Relaxed structures from a DFT study of these cases:
- a regular Si-Si bond with added H and OH near the interface of nitrided SiO2 on Si(001)
- a regular Si-Si bond near the interface of nitrided SiO2 on Si(001)

They can include metastable forms and reference structures, such as a clean host or a free molecule. Learned potentials proposed many of the starting structures, and made any amorphous part.

A periodic cell (H7N9O80Si169, charge -1, net moment 1 μB), relaxed in r2SCAN:
265
Lattice="12.1738 0 0 0 12.1738 0 0.1774 0.0424 29.7856" pbc="T T T"
O 0.751 5.763 0.129
O 4.864 9.848 0.157
O 7.215 2.591 0.282
Si 10.699 11.723 0.337
Si 1.613 0.288 0.368
Si 4.035 5.383 0.548
Si 8.763 3.048 0.55
O 1.297 3.391 0.612
Si 10.773 7.869 0.588
Si 6.36 10.362 0.613
Si 5.784 1.915 0.664
Si 8.493 6.999 0.724
Si 3.422 9.279 0.724
Si 0.07 6.331 1.56
Si 9.789 1.262 1.73
Si 1.411 2.208 1.742
Si 10.941 9.869 1.796
Si 4.857 3.666 1.899
Si 8.611 4.966 1.875
Si 3.756 7.289 1.871
Si 7.346 8.641 1.902
Si 6.103 0.038 1.997
Si 2.417 10.935 1.963
Si 11.641 1.851 3.09
Si 10.554 5.45 3.086
Si 1.833 6.757 3.116
Si 8.024 0.623 3.211
Si 3.074 2.978 3.241
Si 6.74 4.33 3.192
Si 5.553 7.922 3.24
Si 9.166 9.283 3.238
Si 0.588 10.305 3.237
Si 4.236 11.645 3.294
Si 9.846 7.328 4.442
Si 0.026 0.033 4.516
Si 7.374 2.48 4.528
Si 11.043 3.655 4.514
Si 2.428 4.889 4.478
Si 6.142 6.11 4.601
Si 1.242 8.508 4.577
Si 4.889 9.764 4.564
Si 3.691 1.254 4.678
Si 8.569 11.03 4.651
Si 1.825 0.631 5.942
Si 5.564 1.87 5.94
Si 9.198 3.091 5.886
Si 0.654 4.284 5.902
Si 4.263 5.495 5.879
Si 8.015 6.733 5.872
Si 11.589 7.924 5.912
Si 3.073 9.142 5.923
Si 6.712 10.388 5.934
Si 10.417 11.623 5.951
Si 7.355 8.543 7.248
Si 6.126 0.034 7.297
Si 9.79 1.279 7.278
Si 1.25 2.478 7.286
Si 4.905 3.696 7.269
Si 8.585 4.914 7.255
Si 12.204 6.106 7.267
Si 3.679 7.311 7.27
Si 11.002 9.762 7.272
Si 2.458 10.971 7.278
Si 7.967 0.643 8.627
Si 11.602 1.884 8.65
Si 3.082 3.079 8.641
Si 6.737 4.32 8.612
Si 10.392 5.523 8.639
Si 1.851 6.716 8.637
Si 5.521 7.932 8.609
Si 9.165 9.162 8.624
Si 0.649 10.36 8.641
Si 4.282 11.597 8.636
Si 12.216 0.03 9.974
Si 3.667 1.245 9.996
Si 7.349 2.479 9.961
Si 11.006 3.714 10.005
Si 2.481 4.909 10.014
Si 6.125 6.131 10.003
Si 9.764 7.343 10.007
Si 1.242 8.536 10.006
Si 4.888 9.753 9.98
Si 8.561 10.985 9.987
Si 5.516 1.87 11.305
Si 9.166 3.107 11.326
Si 6.718 10.372 11.325
Si 10.402 11.589 11.327
Si 1.844 0.626 11.368
Si 0.66 4.291 11.377
Si 4.298 5.563 11.384
Si 7.941 6.724 11.378
Si 11.584 7.958 11.371
Si 3.064 9.148 11.363
Si 9.813 1.272 12.626
Si 6.078 0.031 12.651
Si 1.264 2.451 12.741
Si 4.952 3.705 12.661
Si 8.548 4.886 12.739
Si 12.212 6.13 12.713
Si 7.309 8.559 12.711
Si 10.977 9.793 12.739
Si 2.417 10.951 12.729
Si 3.677 7.383 12.798
Si 7.963 0.666 13.892
Si 3.165 3.069 14.013
Si 4.25 11.579 14.039
Si 11.592 1.809 14.083
Si 6.709 4.298 14.109
Si 10.411 5.473 14.062
Si 1.811 6.742 14.131
Si 9.133 9.171 14.056
Si 5.518 8.036 14.158
Si 0.613 10.344 14.16
Si 8.465 11.066 15.295
Si 3.731 1.245 15.381
Si 7.345 2.379 15.356
Si 11.053 3.657 15.446
Si 2.518 4.857 15.36
Si 9.779 7.311 15.355
Si 6.143 6.163 15.465
Si 12.194 12.175 15.517
Si 1.171 8.525 15.583
Si 4.926 9.913 15.559
Si 5.719 1.291 16.647
Si 9.078 3.31 16.641
Si 1.84 0.916 16.733
Si 0.873 3.887 16.7
Si 4.168 5.856 16.697
Si 7.94 7.034 16.725
Si 6.585 11.235 16.728
Si 10.152 11.876 16.669
H 9.758 1.145 16.817
O 8.323 4.812 16.83
Si 3.162 8.905 16.801
Si 11.382 8.047 16.876
O 7.298 8.585 17.021
H 10.802 9.415 16.951
O 3.662 7.369 17.056
O 1.342 2.404 17.261
H 7.564 4.69 17.419
H 5.542 1.862 18.01
O 0.708 4.876 17.984
O 2.304 12.166 18.016
O 4.255 5.173 18.191
O 9.279 3.049 18.252
N 9.944 11.212 18.281
O 0.411 10.459 18.412
N 7.147 10.833 18.403
Si 7.032 9.125 18.536
N 2.996 9.496 18.452
Si 1.949 10.804 18.827
Si 8.425 6.76 19.017
O 5.551 8.714 19
Si 8.477 11.621 19.143
Si 11.209 7.441 19.251
Si 11.203 10.531 19.254
O 8.215 1.042 19.384
O 7.17 5.831 19.474
O 8.095 8.322 19.488
Si 8.473 2.627 19.579
Si 0.855 5.209 19.555
Si 4.063 8.729 19.599
Si 3.832 5.58 19.709
N 9.948 6.204 19.697
O 0.451 6.778 19.741
O 6.994 3.296 19.827
O 3.718 7.179 19.951
O 2.368 4.956 20.064
N 10.995 8.979 20.09
O 11.895 4.348 20.331
O 1.972 11.049 20.425
O 11.328 11.682 20.414
Si 6.59 4.729 20.496
O 4.987 4.897 20.63
Si 10.37 4.791 20.735
O 8.767 11.101 20.663
N 9.431 3.266 20.877
O 4.048 9.613 20.968
Si 10.092 11.636 21.466
Si 2.933 10.584 21.638
Si 10.768 8.974 21.821
O 7.365 5.007 21.896
O 9.838 0.854 22.158
O 10.482 5.327 22.284
O 9.463 8.146 22.282
O 3.506 11.949 22.286
Si 9.349 2.369 22.377
O 10.517 10.456 22.46
O 12.077 8.437 22.615
O 2.181 9.73 22.773
O 5.864 0.512 23.09
O 7.875 2.23 23.083
O 10.425 2.982 23.399
O 5.471 5.481 23.45
Si 7.065 5.633 23.357
O 7.418 7.207 23.52
Si 4.321 0.325 23.553
O 0.445 4.447 23.604
Si 11.01 4.476 23.564
Si 0.979 9.102 23.63
Si 8.739 8.135 23.741
Si 7 1.216 24.014
O 2.92 5.236 23.994
O 3.867 1.78 24.145
O 8.399 9.624 24.312
O 7.832 4.777 24.5
O 7.92 0.046 24.59
Si 4.396 5.42 24.626
O 1.491 7.915 24.599
O 0.383 10.258 24.577
Si 1.596 4.642 24.71
H 9.618 7.477 24.699
O 4.153 11.404 24.734
O 10.402 5.022 24.954
O 10.295 11.426 25.089
Si 8.742 10.969 25.167
O 6.188 1.944 25.255
Si 4.631 2.455 25.441
O 1.895 3.293 25.537
O 4.677 4.079 25.493
O 4.549 6.789 25.472
Si 8.982 4.627 25.642
Si 11.673 10.908 25.748
O 1.119 5.654 25.853
O 5.364 9.396 25.87
Si 0.924 7.228 25.953
Si 4.358 10.655 26.136
O 9.038 3.124 26.241
O 11.524 7.458 26.189
Si 5.276 7.868 26.443
O 0.361 12.055 26.483
O 2.98 9.997 26.701
O 8.373 10.736 26.719
O 8.693 5.632 26.85
O 6.757 7.374 26.774
N 3.77 2.04 26.893
O 11.273 9.878 26.921
Si 2.289 2.934 27.072
O 1.707 7.771 27.24
O 9.236 8.175 27.229
O 4.853 11.745 27.243
Si 10.831 8.39 27.312
O 10.791 1.48 27.457
Si 8.153 7.006 27.479
Si 9.386 2.253 27.577
O 1.142 2.029 27.718
O 4.306 7.954 27.74
Si 2.877 8.738 27.729
Si 12.24 0.844 27.758
N 8.226 1.034 27.839
H 7.259 1.333 27.8
Si 4.207 0.842 28.046
O 2.343 4.249 28.038
Si 8.443 11.538 28.128
O 9.533 3.303 28.819
O 11.359 8.055 28.784
O 9.866 11.328 28.894
O 2.938 0.409 28.955
O 5.344 1.478 29.003
O 7.931 6.805 29.049
O 7.292 10.846 29.025
H 5.115 5.621 29.167
O 2.571 9.191 29.232
N 0.209 0.111 29.337
Si 2.096 4.698 29.6

A periodic cell (H7N9O80Si169, charge +1, net moment 1 μB), relaxed in r2SCAN:
265
Lattice="12.1738 0 0 0 12.1738 0 0.1774 0.0424 29.7856" pbc="T T T"
O 0.747 5.764 0.117
O 4.869 9.838 0.164
O 7.223 2.595 0.302
Si 10.71 11.703 0.334
Si 1.626 0.275 0.369
Si 4.036 5.378 0.544
Si 8.774 3.039 0.566
O 1.28 3.407 0.639
Si 10.77 7.878 0.59
Si 6.367 10.35 0.611
Si 5.794 1.907 0.665
Si 8.488 7 0.733
Si 3.423 9.271 0.718
Si 0.075 6.335 1.544
Si 9.796 1.244 1.728
Si 1.413 2.201 1.738
Si 10.946 9.865 1.811
Si 4.856 3.659 1.89
Si 8.612 4.963 1.878
Si 3.759 7.283 1.867
Si 7.35 8.64 1.914
Si 6.111 0.028 1.994
Si 2.424 10.925 1.964
Si 11.644 1.834 3.089
Si 10.56 5.44 3.077
Si 1.837 6.75 3.108
Si 8.029 0.61 3.208
Si 3.08 2.967 3.235
Si 6.737 4.321 3.185
Si 5.553 7.912 3.239
Si 9.167 9.284 3.245
Si 0.597 10.296 3.24
Si 4.244 11.637 3.288
Si 9.853 7.323 4.433
Si 0.033 0.022 4.516
Si 7.377 2.471 4.516
Si 11.052 3.645 4.504
Si 2.425 4.879 4.468
Si 6.143 6.099 4.59
Si 1.247 8.498 4.573
Si 4.893 9.756 4.558
Si 3.699 1.244 4.67
Si 8.574 11.026 4.652
Si 1.833 0.624 5.93
Si 5.571 1.86 5.928
Si 9.203 3.08 5.87
Si 0.655 4.277 5.892
Si 4.261 5.484 5.863
Si 8.021 6.721 5.852
Si 11.593 7.918 5.903
Si 3.078 9.132 5.909
Si 6.716 10.378 5.923
Si 10.423 11.616 5.943
Si 8.592 4.905 7.241
Si 7.366 8.533 7.233
Si 6.131 0.023 7.284
Si 9.798 1.271 7.266
Si 1.253 2.469 7.269
Si 4.907 3.686 7.252
Si 12.207 6.099 7.253
Si 3.68 7.299 7.253
Si 11.006 9.755 7.263
Si 2.462 10.96 7.256
Si 7.973 0.633 8.609
Si 11.61 1.873 8.634
Si 3.085 3.067 8.618
Si 6.74 4.313 8.595
Si 10.396 5.513 8.624
Si 1.853 6.71 8.619
Si 5.526 7.914 8.586
Si 9.169 9.156 8.614
Si 0.653 10.356 8.62
Si 4.287 11.578 8.609
Si 7.352 2.468 9.934
Si 4.894 9.736 9.95
Si 12.221 0.021 9.959
Si 3.667 1.224 9.958
Si 11.016 3.704 9.981
Si 2.486 4.9 9.987
Si 6.129 6.124 9.986
Si 9.77 7.335 9.986
Si 1.245 8.537 9.981
Si 8.566 10.982 9.971
Si 1.858 0.606 11.342
Si 5.51 1.847 11.256
Si 9.174 3.095 11.291
Si 0.67 4.283 11.348
Si 11.59 7.957 11.344
Si 3.067 9.138 11.334
Si 6.717 10.361 11.293
Si 10.405 11.588 11.312
Si 4.296 5.548 11.359
Si 7.947 6.726 11.358
Si 6.073 0.019 12.609
Si 9.82 1.275 12.611
Si 4.939 3.67 12.609
Si 1.285 2.438 12.698
Si 8.556 4.875 12.699
Si 12.228 6.129 12.673
Si 7.324 8.568 12.694
Si 10.977 9.786 12.719
Si 2.434 10.937 12.709
Si 3.666 7.373 12.765
Si 7.942 0.676 13.847
Si 11.62 1.822 14.05
Si 3.171 3.054 13.993
Si 6.714 4.247 14.036
Si 10.41 5.502 14.006
Si 4.265 11.576 14.025
Si 1.806 6.736 14.118
Si 5.514 8.024 14.102
Si 9.137 9.2 14.062
Si 0.62 10.315 14.125
Si 7.323 2.37 15.339
Si 2.513 4.843 15.344
Si 6.047 6.072 15.333
Si 9.763 7.303 15.334
Si 8.471 11.134 15.303
Si 3.746 1.245 15.381
Si 11.1 3.724 15.371
Si 4.935 9.887 15.527
Si 12.228 12.163 15.464
Si 1.143 8.508 15.581
Si 9.275 2.837 16.443
Si 7.817 6.916 16.513
Si 1.837 0.919 16.713
Si 5.738 1.258 16.659
Si 0.882 3.895 16.698
Si 4.142 5.859 16.682
Si 6.595 11.197 16.725
Si 10.219 11.823 16.66
Si 3.151 8.921 16.773
Si 11.346 8.01 16.898
O 3.669 7.387 17.006
H 10.775 9.386 16.961
O 7.325 8.384 17.088
O 10.091 1.434 17.189
O 1.26 2.38 17.252
H 10.924 1.681 17.641
O 8.143 5.994 17.883
H 5.569 1.84 18.018
H 8.604 4.469 17.977
O 0.746 4.854 18.007
O 2.255 12.192 18.018
O 8.92 3.502 18.097
O 4.294 5.237 18.192
N 9.956 11.22 18.27
N 3.013 9.553 18.408
O 0.399 10.426 18.413
N 7.197 10.751 18.384
Si 7.048 9.031 18.558
Si 1.932 10.819 18.821
O 5.547 8.689 18.997
Si 8.471 11.68 19.087
O 8.233 1.177 19.203
Si 11.175 7.408 19.284
Si 11.195 10.498 19.261
Si 8.294 6.511 19.472
O 8.035 8.136 19.521
Si 8.38 2.754 19.572
Si 0.914 5.214 19.577
Si 4.049 8.801 19.579
Si 3.875 5.701 19.697
O 0.442 6.768 19.738
O 6.988 3.537 19.842
N 9.966 6.165 19.838
O 3.606 7.28 19.9
O 2.444 4.996 20.072
N 10.933 8.957 20.088
O 11.97 4.329 20.362
O 1.952 11.052 20.417
O 11.318 11.655 20.409
Si 6.773 5.027 20.546
O 5.169 5.277 20.591
O 8.717 11.239 20.627
N 9.462 3.259 20.819
Si 10.457 4.768 20.805
O 4.067 9.689 20.937
Si 10.074 11.652 21.453
Si 2.914 10.599 21.639
Si 10.712 8.959 21.831
O 7.456 5.055 22.016
O 9.883 0.875 22.141
O 10.534 5.292 22.341
O 9.412 8.12 22.295
O 3.455 11.961 22.31
Si 9.338 2.363 22.361
O 10.424 10.446 22.434
O 12.037 8.454 22.606
O 2.173 9.683 22.731
O 7.847 2.217 23.007
O 5.842 0.504 23.077
O 10.382 2.972 23.409
O 5.486 5.459 23.487
Si 7.078 5.643 23.477
Si 4.304 0.32 23.567
O 0.452 4.37 23.643
Si 11.023 4.434 23.631
O 7.411 7.219 23.646
Si 0.962 9.101 23.616
Si 8.741 8.146 23.791
Si 6.985 1.215 23.985
O 2.925 5.205 23.996
O 3.861 1.773 24.165
O 8.412 9.644 24.322
O 0.385 10.291 24.53
O 7.935 0.066 24.553
O 7.829 4.765 24.602
Si 4.391 5.405 24.649
O 1.442 7.913 24.596
Si 1.612 4.611 24.733
H 9.672 7.506 24.712
O 4.164 11.386 24.736
O 10.416 4.992 25.009
O 10.307 11.457 25.074
O 6.197 1.951 25.231
Si 8.754 10.999 25.162
Si 4.638 2.448 25.454
O 4.673 4.071 25.523
O 4.532 6.783 25.479
O 1.91 3.269 25.566
Si 9.001 4.611 25.718
Si 11.682 10.916 25.725
O 1.132 5.643 25.853
O 5.377 9.377 25.878
Si 0.912 7.213 25.96
Si 4.371 10.636 26.139
O 11.513 7.413 26.226
O 9.052 3.102 26.285
Si 5.278 7.851 26.451
O 0.378 12.039 26.485
O 2.989 9.985 26.699
O 8.382 10.762 26.709
O 6.754 7.331 26.773
N 3.789 2.021 26.91
O 8.734 5.625 26.922
O 11.271 9.859 26.866
Si 2.308 2.909 27.096
O 1.707 7.766 27.235
O 9.222 8.182 27.239
O 4.87 11.725 27.247
Si 10.821 8.389 27.31
O 10.808 1.453 27.477
Si 8.149 7.005 27.5
Si 9.409 2.231 27.614
O 1.164 2.002 27.747
Si 2.88 8.727 27.728
Si 12.258 0.82 27.766
O 4.309 7.943 27.75
N 8.243 1.024 27.892
H 7.278 1.329 27.864
Si 4.228 0.819 28.054
O 2.352 4.23 28.055
Si 8.456 11.524 28.137
O 9.566 3.29 28.848
O 11.349 8.099 28.793
O 9.882 11.291 28.896
O 2.963 0.39 28.973
O 5.37 1.455 29.007
O 7.308 10.815 29.026
O 7.906 6.833 29.071
H 5.114 5.618 29.163
O 2.571 9.182 29.231
N 0.225 0.082 29.345
Si 2.093 4.694 29.606

A periodic cell (H7N9O80Si169), relaxed in r2SCAN:
265
Lattice="12.1738 0 0 0 12.1738 0 0.1774 0.0424 29.7856" pbc="T T T"
O 0.751 5.771 0.129
O 4.865 9.853 0.168
O 7.219 2.596 0.3
Si 10.702 11.725 0.337
Si 1.616 0.291 0.37
Si 4.039 5.389 0.548
Si 8.768 3.052 0.552
O 1.297 3.412 0.636
Si 10.776 7.883 0.597
Si 6.363 10.369 0.61
Si 5.786 1.917 0.662
Si 8.494 6.999 0.727
Si 3.42 9.283 0.725
Si 0.081 6.342 1.557
Si 9.796 1.265 1.731
Si 1.417 2.214 1.746
Si 10.947 9.879 1.809
Si 4.86 3.67 1.896
Si 8.617 4.967 1.882
Si 3.762 7.294 1.874
Si 7.352 8.648 1.9
Si 6.108 0.042 2
Si 2.422 10.94 1.967
Si 11.647 1.849 3.096
Si 10.565 5.444 3.087
Si 1.844 6.761 3.121
Si 8.031 0.624 3.212
Si 3.085 2.979 3.246
Si 6.743 4.329 3.192
Si 5.562 7.924 3.24
Si 9.167 9.291 3.242
Si 0.598 10.308 3.245
Si 4.244 11.649 3.296
Si 9.859 7.333 4.438
Si 0.038 0.034 4.525
Si 7.383 2.482 4.527
Si 11.06 3.654 4.519
Si 2.435 4.891 4.483
Si 6.153 6.112 4.596
Si 1.254 8.512 4.583
Si 4.9 9.767 4.565
Si 3.705 1.256 4.682
Si 8.58 11.036 4.655
Si 1.84 0.633 5.945
Si 5.579 1.869 5.942
Si 9.21 3.087 5.884
Si 0.666 4.285 5.908
Si 4.275 5.498 5.878
Si 8.031 6.729 5.862
Si 11.6 7.928 5.912
Si 3.088 9.143 5.922
Si 6.724 10.391 5.935
Si 10.43 11.623 5.953
Si 7.38 8.544 7.244
Si 6.142 0.034 7.304
Si 9.806 1.277 7.281
Si 1.264 2.477 7.29
Si 4.921 3.697 7.269
Si 8.603 4.914 7.255
Si 0.042 6.11 7.267
Si 3.695 7.313 7.272
Si 11.02 9.765 7.278
Si 2.476 10.972 7.275
Si 7.986 0.639 8.633
Si 3.1 3.076 8.639
Si 6.755 4.321 8.614
Si 10.408 5.521 8.64
Si 1.864 6.717 8.633
Si 5.546 7.93 8.607
Si 9.183 9.164 8.629
Si 0.671 10.361 8.641
Si 4.299 11.592 8.636
Si 11.618 1.88 8.652
Si 0.061 0.027 9.977
Si 3.682 1.24 9.992
Si 7.369 2.477 9.958
Si 11.026 3.712 10.003
Si 2.494 4.908 10.003
Si 6.148 6.134 10.003
Si 9.785 7.344 10.002
Si 1.269 8.539 10.004
Si 4.921 9.754 9.978
Si 8.581 10.984 9.995
Si 5.532 1.86 11.294
Si 9.188 3.108 11.323
Si 6.74 10.376 11.341
Si 10.423 11.586 11.334
Si 1.864 0.621 11.369
Si 0.682 4.283 11.373
Si 4.308 5.564 11.368
Si 7.967 6.733 11.38
Si 11.609 7.958 11.361
Si 3.101 9.135 11.359
Si 9.84 1.276 12.628
Si 4.944 3.697 12.627
Si 6.11 0.044 12.667
Si 1.277 2.443 12.745
Si 8.576 4.891 12.734
Si 12.243 6.131 12.694
Si 7.34 8.564 12.732
Si 11.002 9.782 12.739
Si 2.458 10.941 12.713
Si 3.713 7.374 12.805
Si 7.991 0.712 13.91
Si 3.182 3.057 14.006
Si 10.451 5.479 14.044
Si 4.278 11.573 14.039
Si 11.611 1.801 14.094
Si 6.701 4.291 14.053
Si 1.84 6.726 14.124
Si 9.162 9.186 14.081
Si 0.661 10.307 14.131
Si 5.558 8.003 14.18
Si 8.496 11.111 15.305
Si 3.754 1.238 15.384
Si 7.334 2.444 15.352
Si 11.041 3.664 15.44
Si 2.531 4.838 15.359
Si 9.788 7.294 15.355
Si 6.144 6.083 15.47
Si 12.242 12.125 15.481
Si 1.194 8.501 15.581
Si 4.953 9.895 15.552
H 8.56 4.945 16.432
Si 5.743 1.297 16.646
Si 9.008 3.501 16.586
Si 1.853 0.899 16.722
Si 0.869 3.876 16.683
Si 4.172 5.826 16.721
Si 7.934 6.946 16.71
Si 6.603 11.229 16.716
Si 10.226 11.85 16.682
Si 3.187 8.892 16.803
Si 11.394 8.032 16.873
H 10.84 9.412 16.902
O 9.988 1.315 17.023
O 3.701 7.358 17.039
O 7.277 8.491 17.008
O 1.316 2.379 17.235
H 10.406 1.551 17.86
H 5.558 1.853 18.014
O 0.73 4.868 17.966
O 2.299 12.15 18.009
O 8.942 3.422 18.238
O 4.237 5.164 18.218
N 9.966 11.159 18.267
N 3.021 9.492 18.446
O 0.423 10.421 18.423
N 7.178 10.798 18.372
Si 7.05 9.081 18.514
Si 1.96 10.787 18.828
Si 8.403 6.651 19.007
O 5.571 8.706 19.018
Si 8.491 11.636 19.099
O 8.277 1.091 19.254
Si 11.19 7.425 19.254
Si 11.214 10.496 19.264
O 8.121 8.242 19.425
Si 0.844 5.191 19.544
O 7.157 5.762 19.521
Si 8.357 2.693 19.555
Si 4.078 8.729 19.607
Si 3.81 5.584 19.734
N 9.946 6.173 19.672
O 0.43 6.756 19.737
O 3.701 7.188 19.948
O 6.87 3.216 19.986
O 2.347 4.955 20.08
N 10.983 8.957 20.1
O 11.879 4.304 20.285
O 1.979 11.038 20.423
O 11.325 11.67 20.403
Si 6.539 4.704 20.565
O 8.745 11.153 20.633
Si 10.362 4.767 20.703
O 4.944 4.925 20.688
N 9.397 3.265 20.83
O 4.058 9.615 20.972
Si 10.08 11.645 21.448
Si 2.932 10.573 21.644
Si 10.745 8.966 21.831
O 7.343 5.007 21.944
O 9.84 0.867 22.132
O 10.496 5.319 22.243
Si 9.324 2.374 22.342
O 9.44 8.139 22.291
O 3.49 11.938 22.3
O 10.479 10.457 22.443
O 12.053 8.443 22.633
O 2.175 9.705 22.765
O 5.853 0.5 23.097
O 7.857 2.228 23.057
O 10.397 2.991 23.365
Si 7.043 5.644 23.398
Si 10.998 4.477 23.538
O 5.447 5.509 23.478
Si 4.312 0.316 23.563
O 0.432 4.432 23.604
O 7.409 7.214 23.563
Si 0.97 9.101 23.636
Si 8.73 8.144 23.759
Si 6.991 1.22 24.005
O 2.899 5.241 24.013
O 3.858 1.772 24.154
O 8.394 9.638 24.316
O 7.797 4.777 24.542
O 7.926 0.064 24.588
Si 4.372 5.425 24.649
O 1.469 7.917 24.615
O 0.387 10.273 24.573
Si 1.574 4.636 24.717
H 9.623 7.5 24.715
O 4.147 11.395 24.746
O 10.381 5.036 24.92
O 10.299 11.437 25.087
O 6.186 1.951 25.25
Si 8.743 10.984 25.164
Si 4.627 2.454 25.441
O 1.88 3.289 25.548
O 4.66 4.076 25.502
O 4.522 6.785 25.512
Si 8.982 4.637 25.644
Si 11.676 10.917 25.745
O 1.088 5.646 25.859
O 5.36 9.388 25.889
Si 0.91 7.221 25.966
Si 4.353 10.647 26.146
O 9.055 3.136 26.248
O 11.512 7.455 26.218
Si 5.27 7.863 26.466
O 0.364 12.06 26.488
O 2.975 9.991 26.714
O 8.376 10.752 26.718
O 6.751 7.362 26.792
N 3.769 2.038 26.898
O 8.722 5.647 26.858
O 11.273 9.887 26.917
Si 2.29 2.932 27.077
O 1.708 7.754 27.251
O 9.227 8.194 27.258
Si 10.824 8.406 27.323
O 4.85 11.739 27.253
O 10.797 1.484 27.474
Si 8.156 7.009 27.486
Si 9.395 2.263 27.58
O 1.151 2.028 27.742
Si 2.871 8.73 27.74
Si 12.245 0.846 27.763
N 8.232 1.046 27.847
H 7.266 1.342 27.779
O 4.307 7.959 27.771
Si 4.209 0.842 28.048
O 2.345 4.249 28.045
Si 8.445 11.549 28.126
O 9.539 3.313 28.827
O 11.358 8.086 28.8
O 9.863 11.329 28.903
O 2.946 0.411 28.971
O 5.348 1.478 29.006
O 7.293 10.857 29.026
O 7.936 6.795 29.059
H 5.125 5.631 29.173
O 2.561 9.189 29.244
N 0.214 0.108 29.345
Si 2.098 4.704 29.601
